Relaxed structures from a DFT study of H at the Σ3 (112)[1-10] symmetric tilt grain boundary in fcc Cu

They can include metastable forms and reference structures, such as a clean host or a free molecule. Learned potentials proposed many of the starting structures, and made any amorphous part.

A bicrystal and its third vector (Cu232H), relaxed in r2SCAN:
233
Lattice="5.0567 6.1932 0.0041 -5.0567 6.1932 0.0041 0 0.0283 42.5467" pbc="T T T"
Cu -0.005 0.11 0.919
Cu -1.269 4.199 0.867
Cu 1.259 4.199 0.871
Cu -2.534 6.303 0.919
Cu -0.005 6.303 0.919
Cu 2.523 6.303 0.919
Cu -1.269 10.392 0.87
Cu 1.259 10.392 0.87
Cu -0.005 2.371 2.023
Cu -2.533 8.564 2.023
Cu -0.005 8.564 2.023
Cu 2.523 8.564 2.023
Cu -3.798 6.613 2.957
Cu -1.269 6.612 2.953
Cu 1.259 6.612 2.953
Cu 3.787 6.613 2.953
Cu -2.534 4.526 3.243
Cu -0.005 4.526 3.248
Cu 2.523 4.526 3.243
Cu -0.005 10.719 3.247
Cu -1.269 2.554 4.206
Cu 1.259 2.554 4.21
Cu -1.269 8.747 4.211
Cu 1.259 8.747 4.211
Cu -0.005 0.496 5.027
Cu -2.533 6.689 5.026
Cu -0.005 6.688 5.026
Cu 2.523 6.689 5.026
Cu -1.269 4.624 5.559
Cu 1.259 4.624 5.563
Cu -1.269 10.817 5.563
Cu 1.259 10.817 5.563
Cu -0.005 2.583 6.396
Cu -2.534 8.777 6.397
Cu -0.005 8.777 6.397
Cu 2.523 8.777 6.397
Cu -3.797 6.702 7.16
Cu -1.269 6.702 7.155
Cu 1.259 6.702 7.155
Cu 3.787 6.702 7.155
Cu -2.533 4.64 7.802
Cu -0.005 4.639 7.805
Cu 2.523 4.64 7.802
Cu -0.005 10.833 7.805
Cu -1.269 2.582 8.577
Cu 1.259 2.582 8.582
Cu -1.269 8.776 8.581
Cu 1.259 8.776 8.581
Cu -0.005 0.512 9.318
Cu -2.533 6.706 9.319
Cu -0.005 6.706 9.319
Cu 2.523 6.706 9.319
Cu -1.269 4.643 10.01
Cu 1.259 4.643 10.014
Cu -1.269 10.836 10.014
Cu 1.259 10.836 10.014
Cu -0.005 2.581 10.768
Cu -2.533 8.774 10.768
Cu -0.005 8.774 10.767
Cu 2.523 8.774 10.768
Cu -3.797 6.708 11.5
Cu -1.269 6.708 11.498
Cu 1.258 6.708 11.498
Cu 3.787 6.708 11.496
Cu -2.534 4.643 12.202
Cu -0.005 4.643 12.208
Cu 2.524 4.643 12.202
Cu -0.005 10.835 12.207
Cu -1.27 2.579 12.956
Cu 1.26 2.579 12.96
Cu -1.268 8.772 12.96
Cu 1.258 8.772 12.96
Cu -0.005 0.515 13.677
Cu -2.534 6.708 13.679
Cu -0.005 6.708 13.683
Cu 2.524 6.708 13.679
Cu -1.27 4.643 14.387
Cu 1.26 4.643 14.392
Cu -1.269 10.835 14.393
Cu 1.259 10.835 14.393
Cu -0.005 2.579 15.159
Cu -2.532 8.771 15.161
Cu -0.005 8.773 15.166
Cu 2.522 8.771 15.161
Cu -3.799 6.711 15.86
Cu -1.27 6.713 15.859
Cu 1.26 6.713 15.859
Cu 3.789 6.711 15.856
Cu -2.535 4.642 16.563
Cu -0.005 4.641 16.567
Cu 2.525 4.642 16.563
Cu -0.005 10.837 16.57
Cu -1.273 2.572 17.371
Cu 1.263 2.572 17.375
Cu -1.27 8.773 17.385
Cu 1.26 8.773 17.385
Cu -0.005 0.525 18.029
Cu -2.535 6.718 18.027
Cu -0.005 6.728 18.025
Cu 2.525 6.718 18.027
Cu -1.302 4.64 18.719
Cu 1.292 4.64 18.723
Cu -1.263 10.821 18.738
Cu 1.253 10.821 18.738
Cu -0.005 2.543 19.687
Cu -2.521 8.786 19.688
Cu -0.005 8.794 19.695
Cu 2.511 8.786 19.688
H -0.005 4.255 19.919
Cu -3.793 6.661 20.16
Cu -1.274 6.691 20.159
Cu 1.264 6.691 20.159
Cu 3.783 6.661 20.156
Cu -1.265 10.475 21.131
Cu 1.255 10.475 21.131
Cu -1.3 4.272 21.153
Cu 1.29 4.272 21.157
Cu -1.27 2.055 22.211
Cu 1.26 2.055 22.215
Cu -2.531 6.153 22.175
Cu -0.005 6.167 22.186
Cu 2.52 6.153 22.175
Cu -1.271 8.266 22.186
Cu 1.26 8.266 22.186
Cu -0.005 12.345 22.175
Cu -2.536 3.922 23.312
Cu -0.005 3.923 23.32
Cu 2.526 3.922 23.312
Cu -0.005 10.119 23.312
Cu -3.799 5.905 24.215
Cu -1.27 5.9 24.218
Cu 1.26 5.9 24.222
Cu 3.789 5.905 24.215
Cu -0.005 1.792 24.584
Cu -2.531 7.983 24.577
Cu -0.005 7.984 24.569
Cu 2.521 7.983 24.577
Cu -1.271 3.783 25.504
Cu 1.261 3.783 25.508
Cu -1.269 9.978 25.504
Cu 1.258 9.978 25.504
Cu -2.535 5.851 26.301
Cu -0.005 5.85 26.303
Cu 2.524 5.851 26.301
Cu -0.005 12.045 26.305
Cu -1.27 1.721 26.871
Cu 1.26 1.721 26.875
Cu -1.269 7.915 26.873
Cu 1.258 7.915 26.873
Cu -2.535 3.767 27.688
Cu -0.005 3.767 27.692
Cu 2.524 3.767 27.688
Cu -0.005 9.961 27.69
Cu -3.797 5.841 28.439
Cu -1.269 5.841 28.437
Cu 1.259 5.841 28.441
Cu 3.787 5.841 28.439
Cu -0.005 1.711 29.107
Cu -2.533 7.904 29.108
Cu -0.005 7.904 29.107
Cu 2.523 7.904 29.108
Cu -1.269 3.769 29.872
Cu 1.259 3.769 29.876
Cu -1.269 9.962 29.876
Cu 1.258 9.962 29.876
Cu -2.533 5.838 30.606
Cu -0.005 5.839 30.61
Cu 2.523 5.838 30.606
Cu -0.005 12.032 30.61
Cu -1.269 1.709 31.308
Cu 1.259 1.709 31.312
Cu -1.269 7.902 31.312
Cu 1.259 7.902 31.312
Cu -2.534 3.771 32.058
Cu -0.005 3.771 32.063
Cu 2.523 3.771 32.058
Cu -0.005 9.964 32.063
Cu -3.798 5.836 32.786
Cu -1.269 5.836 32.786
Cu 1.259 5.836 32.79
Cu 3.787 5.836 32.786
Cu -0.005 1.709 33.504
Cu -2.533 7.902 33.503
Cu -0.005 7.902 33.503
Cu 2.523 7.902 33.503
Cu -1.27 3.772 34.251
Cu 1.259 3.772 34.255
Cu -1.269 9.965 34.256
Cu 1.259 9.965 34.256
Cu -2.533 5.836 34.968
Cu -0.005 5.836 34.973
Cu 2.523 5.836 34.968
Cu -0.005 12.029 34.972
Cu -1.27 1.71 35.682
Cu 1.259 1.71 35.687
Cu -1.269 7.903 35.686
Cu 1.259 7.903 35.686
Cu -2.534 3.773 36.455
Cu -0.005 3.773 36.459
Cu 2.523 3.773 36.455
Cu -0.005 9.967 36.46
Cu -3.798 5.832 37.146
Cu -1.269 5.832 37.146
Cu 3.787 5.832 37.146
Cu 1.259 5.832 37.151
Cu -0.005 1.711 37.86
Cu -2.533 7.904 37.86
Cu -0.005 7.904 37.86
Cu 2.523 7.904 37.86
Cu -1.269 3.772 38.681
Cu 1.259 3.772 38.685
Cu -1.269 9.965 38.685
Cu 1.259 9.965 38.685
Cu -2.534 5.825 39.308
Cu -0.005 5.825 39.313
Cu 2.523 5.825 39.308
Cu -0.005 12.018 39.312
Cu -1.269 1.711 40.016
Cu 1.259 1.711 40.02
Cu -1.269 7.904 40.02
Cu 1.259 7.904 40.02
Cu -2.534 3.735 40.984
Cu -0.005 3.735 40.989
Cu 2.523 3.735 40.984
Cu -0.005 9.928 40.988
Cu -3.798 5.863 41.427
Cu -1.269 5.863 41.427
Cu 1.259 5.863 41.431
Cu 3.787 5.863 41.427
Cu -1.269 2.031 42.403
Cu 1.259 2.031 42.407
Cu -1.269 8.224 42.407
Cu 1.259 8.224 42.407

A bicrystal and its third vector (Cu232), relaxed in r2SCAN:
232
Lattice="5.0567 6.1932 0 -5.0567 6.1932 0 0 0 42.5074" pbc="T T T"
Cu 0 0.066 0.916
Cu -1.264 4.155 0.878
Cu 1.264 4.155 0.878
Cu -2.528 6.26 0.916
Cu 0 6.26 0.916
Cu 2.528 6.26 0.916
Cu -1.264 10.349 0.878
Cu 1.264 10.349 0.878
Cu 0 2.323 2.026
Cu -2.528 8.516 2.026
Cu 0 8.516 2.026
Cu 2.528 8.516 2.026
Cu -3.793 6.56 2.951
Cu -1.264 6.56 2.951
Cu 1.264 6.56 2.951
Cu 3.793 6.56 2.951
Cu -2.528 4.474 3.256
Cu 0 4.474 3.256
Cu 2.528 4.474 3.256
Cu 0 10.667 3.256
Cu -1.264 2.498 4.214
Cu 1.264 2.498 4.214
Cu -1.264 8.691 4.214
Cu 1.264 8.691 4.214
Cu 0 0.437 5.026
Cu -2.528 6.63 5.026
Cu 0 6.63 5.026
Cu 2.528 6.63 5.026
Cu -1.264 4.565 5.57
Cu 1.264 4.565 5.57
Cu -1.264 10.759 5.57
Cu 1.264 10.759 5.57
Cu 0 2.524 6.4
Cu -2.528 8.717 6.4
Cu 0 8.717 6.4
Cu 2.528 8.717 6.4
Cu -3.793 6.643 7.157
Cu -1.264 6.643 7.157
Cu 1.264 6.643 7.157
Cu 3.793 6.643 7.157
Cu -2.528 4.58 7.81
Cu 0 4.58 7.81
Cu 2.528 4.58 7.81
Cu 0 10.773 7.81
Cu -1.264 2.522 8.585
Cu 1.264 2.522 8.585
Cu -1.264 8.716 8.585
Cu 1.264 8.716 8.585
Cu 0 0.452 9.321
Cu -2.528 6.645 9.321
Cu 0 6.645 9.321
Cu 2.528 6.645 9.321
Cu -1.264 4.582 10.018
Cu 1.264 4.582 10.018
Cu -1.264 10.776 10.018
Cu 1.264 10.776 10.018
Cu 0 2.52 10.771
Cu -2.528 8.713 10.771
Cu 0 8.713 10.771
Cu 2.528 8.713 10.771
Cu -3.793 6.648 11.499
Cu -1.264 6.648 11.499
Cu 1.264 6.648 11.499
Cu 3.793 6.648 11.499
Cu -2.528 4.582 12.21
Cu 0 4.582 12.21
Cu 2.528 4.582 12.21
Cu 0 10.775 12.21
Cu -1.264 2.519 12.964
Cu 1.264 2.519 12.964
Cu -1.264 8.712 12.964
Cu 1.264 8.712 12.964
Cu 0 0.455 13.681
Cu -2.528 6.648 13.681
Cu 0 6.648 13.681
Cu 2.528 6.648 13.681
Cu -1.264 4.582 14.394
Cu 1.264 4.582 14.394
Cu -1.264 10.775 14.394
Cu 1.264 10.775 14.394
Cu 0 2.518 15.168
Cu -2.528 8.711 15.168
Cu 0 8.711 15.168
Cu 2.528 8.711 15.168
Cu -3.793 6.652 15.858
Cu -1.264 6.652 15.858
Cu 1.264 6.652 15.858
Cu 3.793 6.652 15.858
Cu -2.528 4.581 16.568
Cu 0 4.581 16.568
Cu 2.528 4.581 16.568
Cu 0 10.774 16.568
Cu -1.264 2.52 17.393
Cu 1.264 2.52 17.393
Cu -1.264 8.713 17.393
Cu 1.264 8.713 17.393
Cu 0 0.467 18.02
Cu -2.528 6.661 18.02
Cu 0 6.661 18.02
Cu 2.528 6.661 18.02
Cu -1.264 4.582 18.728
Cu 1.264 4.582 18.728
Cu -1.264 10.775 18.728
Cu 1.264 10.775 18.728
Cu 0 2.558 19.697
Cu -2.528 8.751 19.697
Cu 0 8.751 19.697
Cu 2.528 8.751 19.697
Cu -3.793 6.624 20.138
Cu -1.264 6.624 20.138
Cu 1.264 6.624 20.138
Cu 3.793 6.624 20.138
Cu -1.264 4.26 21.116
Cu 1.264 4.26 21.116
Cu -1.264 10.454 21.116
Cu 1.264 10.454 21.116
Cu -1.264 2.038 22.132
Cu 1.264 2.038 22.132
Cu -1.264 8.231 22.132
Cu 1.264 8.231 22.132
Cu -2.528 6.127 22.17
Cu 0 6.127 22.17
Cu 2.528 6.127 22.17
Cu 0 12.32 22.17
Cu -2.528 3.87 23.28
Cu 0 3.87 23.28
Cu 2.528 3.87 23.28
Cu 0 10.063 23.28
Cu -3.793 5.827 24.205
Cu -1.264 5.827 24.205
Cu 1.264 5.827 24.205
Cu 3.793 5.827 24.205
Cu 0 1.719 24.51
Cu -2.528 7.912 24.51
Cu 0 7.912 24.51
Cu 2.528 7.912 24.51
Cu -1.264 3.695 25.468
Cu 1.264 3.695 25.468
Cu -1.264 9.889 25.468
Cu 1.264 9.889 25.468
Cu -2.528 5.756 26.28
Cu 0 5.756 26.28
Cu 2.528 5.756 26.28
Cu 0 11.949 26.28
Cu -1.264 1.628 26.823
Cu 1.264 1.628 26.823
Cu -1.264 7.821 26.823
Cu 1.264 7.821 26.823
Cu -2.528 3.669 27.654
Cu 0 3.669 27.654
Cu 2.528 3.669 27.654
Cu 0 9.862 27.654
Cu -3.793 5.744 28.41
Cu -1.264 5.744 28.41
Cu 1.264 5.744 28.41
Cu 3.793 5.744 28.41
Cu 0 1.613 29.064
Cu -2.528 7.807 29.064
Cu 0 7.807 29.064
Cu 2.528 7.807 29.064
Cu -1.264 3.671 29.838
Cu 1.264 3.671 29.838
Cu -1.264 9.864 29.838
Cu 1.264 9.864 29.838
Cu -2.528 5.741 30.575
Cu 0 5.741 30.575
Cu 2.528 5.741 30.575
Cu 0 11.934 30.575
Cu -1.264 1.611 31.272
Cu 1.264 1.611 31.272
Cu -1.264 7.804 31.272
Cu 1.264 7.804 31.272
Cu -2.528 3.673 32.025
Cu 0 3.673 32.025
Cu 2.528 3.673 32.025
Cu 0 9.866 32.025
Cu -3.793 5.739 32.753
Cu -1.264 5.739 32.753
Cu 1.264 5.739 32.753
Cu 3.793 5.739 32.753
Cu 0 1.611 33.464
Cu -2.528 7.804 33.464
Cu 0 7.804 33.464
Cu 2.528 7.804 33.464
Cu -1.264 3.674 34.218
Cu 1.264 3.674 34.218
Cu -1.264 9.867 34.218
Cu 1.264 9.867 34.218
Cu -2.528 5.738 34.935
Cu 0 5.738 34.935
Cu 2.528 5.738 34.935
Cu 0 11.931 34.935
Cu -1.264 1.612 35.648
Cu 1.264 1.612 35.648
Cu -1.264 7.805 35.648
Cu 1.264 7.805 35.648
Cu -2.528 3.675 36.422
Cu 0 3.675 36.422
Cu 2.528 3.675 36.422
Cu 0 9.868 36.422
Cu -3.793 5.734 37.112
Cu -1.264 5.734 37.112
Cu 1.264 5.734 37.112
Cu 3.793 5.734 37.112
Cu 0 1.612 37.821
Cu -2.528 7.806 37.821
Cu 0 7.806 37.821
Cu 2.528 7.806 37.821
Cu -1.264 3.673 38.647
Cu 1.264 3.673 38.647
Cu -1.264 9.866 38.647
Cu 1.264 9.866 38.647
Cu -2.528 5.726 39.273
Cu 0 5.726 39.273
Cu 2.528 5.726 39.273
Cu 0 11.919 39.273
Cu -1.264 1.612 39.982
Cu 1.264 1.612 39.982
Cu -1.264 7.805 39.982
Cu 1.264 7.805 39.982
Cu -2.528 3.635 40.951
Cu 0 3.635 40.951
Cu 2.528 3.635 40.951
Cu 0 9.829 40.951
Cu -3.793 5.762 41.391
Cu -1.264 5.762 41.391
Cu 1.264 5.762 41.391
Cu 3.793 5.762 41.391
Cu -1.264 1.933 42.37
Cu 1.264 1.933 42.37
Cu -1.264 8.126 42.37
Cu 1.264 8.126 42.37

A bicrystal and its third vector (Cu116), relaxed in r2SCAN:
116
Lattice="5.0567 0 0 2.5284 6.1932 0 0 0 42.4823" pbc="T T T"
Cu 2.528 0.042 0.921
Cu 5.057 0.042 0.921
Cu 3.793 4.132 0.874
Cu 6.321 4.132 0.874
Cu 2.528 2.305 2.024
Cu 5.057 2.305 2.024
Cu 1.264 0.356 2.954
Cu 3.793 0.356 2.954
Cu 2.528 4.464 3.243
Cu 5.057 4.464 3.243
Cu 1.264 2.495 4.208
Cu 3.793 2.495 4.208
Cu 2.528 0.44 5.026
Cu 5.057 0.44 5.026
Cu 3.793 4.568 5.558
Cu 6.321 4.568 5.558
Cu 2.528 2.53 6.394
Cu 5.057 2.53 6.394
Cu 1.264 0.457 7.152
Cu 3.793 0.457 7.152
Cu 2.528 4.588 7.8
Cu 5.057 4.588 7.8
Cu 1.264 2.533 8.579
Cu 3.793 2.533 8.579
Cu 2.528 0.464 9.315
Cu 5.057 0.464 9.315
Cu 3.793 4.595 10.01
Cu 6.321 4.595 10.01
Cu 2.528 2.534 10.765
Cu 5.057 2.534 10.765
Cu 1.264 0.47 11.493
Cu 3.793 0.47 11.493
Cu 2.528 4.599 12.202
Cu 5.057 4.599 12.202
Cu 1.264 2.538 12.958
Cu 3.793 2.538 12.958
Cu 2.528 0.475 13.674
Cu 5.057 0.475 13.674
Cu 3.793 4.603 14.387
Cu 6.321 4.603 14.387
Cu 2.528 2.54 15.162
Cu 5.057 2.54 15.162
Cu 1.264 0.482 15.851
Cu 3.793 0.482 15.851
Cu 2.528 4.605 16.56
Cu 5.057 4.605 16.56
Cu 1.264 2.545 17.387
Cu 3.793 2.545 17.387
Cu 2.528 0.493 18.012
Cu 5.057 0.493 18.012
Cu 3.793 4.607 18.719
Cu 6.321 4.607 18.719
Cu 2.528 2.582 19.689
Cu 5.057 2.582 19.689
Cu 1.264 0.454 20.129
Cu 3.793 0.454 20.129
Cu 3.793 4.287 21.106
Cu 6.321 4.287 21.106
Cu 1.264 2.061 22.115
Cu 3.793 2.061 22.115
Cu 2.528 6.151 22.163
Cu 5.057 6.151 22.163
Cu 2.528 3.888 23.265
Cu 5.057 3.888 23.265
Cu 3.793 5.837 24.195
Cu 6.321 5.837 24.195
Cu 2.528 1.729 24.485
Cu 5.057 1.729 24.485
Cu 3.793 3.699 25.45
Cu 6.321 3.699 25.45
Cu 2.528 5.753 26.267
Cu 5.057 5.753 26.267
Cu 1.264 1.625 26.799
Cu 3.793 1.625 26.799
Cu 2.528 3.663 27.635
Cu 5.057 3.663 27.635
Cu 3.793 5.736 28.394
Cu 6.321 5.736 28.394
Cu 2.528 1.605 29.041
Cu 5.057 1.605 29.041
Cu 3.793 3.66 29.82
Cu 6.321 3.66 29.82
Cu 2.528 5.729 30.556
Cu 5.057 5.729 30.556
Cu 1.264 1.598 31.251
Cu 3.793 1.598 31.251
Cu 2.528 3.659 32.006
Cu 5.057 3.659 32.006
Cu 3.793 5.723 32.734
Cu 6.321 5.723 32.734
Cu 2.528 1.594 33.444
Cu 5.057 1.594 33.444
Cu 3.793 3.656 34.199
Cu 6.321 3.656 34.199
Cu 2.528 5.719 34.915
Cu 5.057 5.719 34.915
Cu 1.264 1.591 35.628
Cu 3.793 1.591 35.628
Cu 2.528 3.653 36.403
Cu 5.057 3.653 36.403
Cu 3.793 5.712 37.092
Cu 6.321 5.712 37.092
Cu 2.528 1.588 37.801
Cu 5.057 1.588 37.801
Cu 3.793 3.648 38.628
Cu 6.321 3.648 38.628
Cu 2.528 5.701 39.253
Cu 5.057 5.701 39.253
Cu 1.264 1.586 39.96
Cu 3.793 1.586 39.96
Cu 2.528 3.611 40.93
Cu 5.057 3.611 40.93
Cu 3.793 5.739 41.37
Cu 6.321 5.739 41.37
Cu 1.264 1.907 42.347
Cu 3.793 1.907 42.347
